Relaxed surfaces of Y4GeS3 (Pm-3m)

Miller indices refer to the conventional cell with roughly a = 5.6 Å. A slab's termination, or an adsorbate's site, needn't be the most stable one. Unless it was free, the lattice is the bulk crystal's, which may come from another functional.

A (100) slab (3 Ge, 9 S and 12 Y atoms), relaxed in r2SCAN with the first 8 atoms held:
24
Lattice="5.6279 0 0 0 5.6279 0 0 0 29.3696" pbc="T T F"
Y 0 0 13.278
S 2.814 0 13.278
S 0 2.814 13.278
Y 2.814 2.814 13.278
S 0 0 16.092
Y 2.814 0 16.092
Y 0 2.814 16.092
Ge 2.814 2.814 16.092
S 2.814 0 7.526
S 0 2.814 7.526
Y 2.814 2.814 7.757
Y 0 0 7.899
S 0 0 10.546
Y 2.814 0 10.453
Y 0 2.814 10.453
Ge 2.814 2.814 10.457
Y 0 0 18.875
S 2.814 0 18.896
S 0 2.814 18.896
Y 2.814 2.814 18.938
Y 2.814 0 21.607
Y 0 2.814 21.607
S 0 0 21.656
Ge 2.814 2.814 21.925
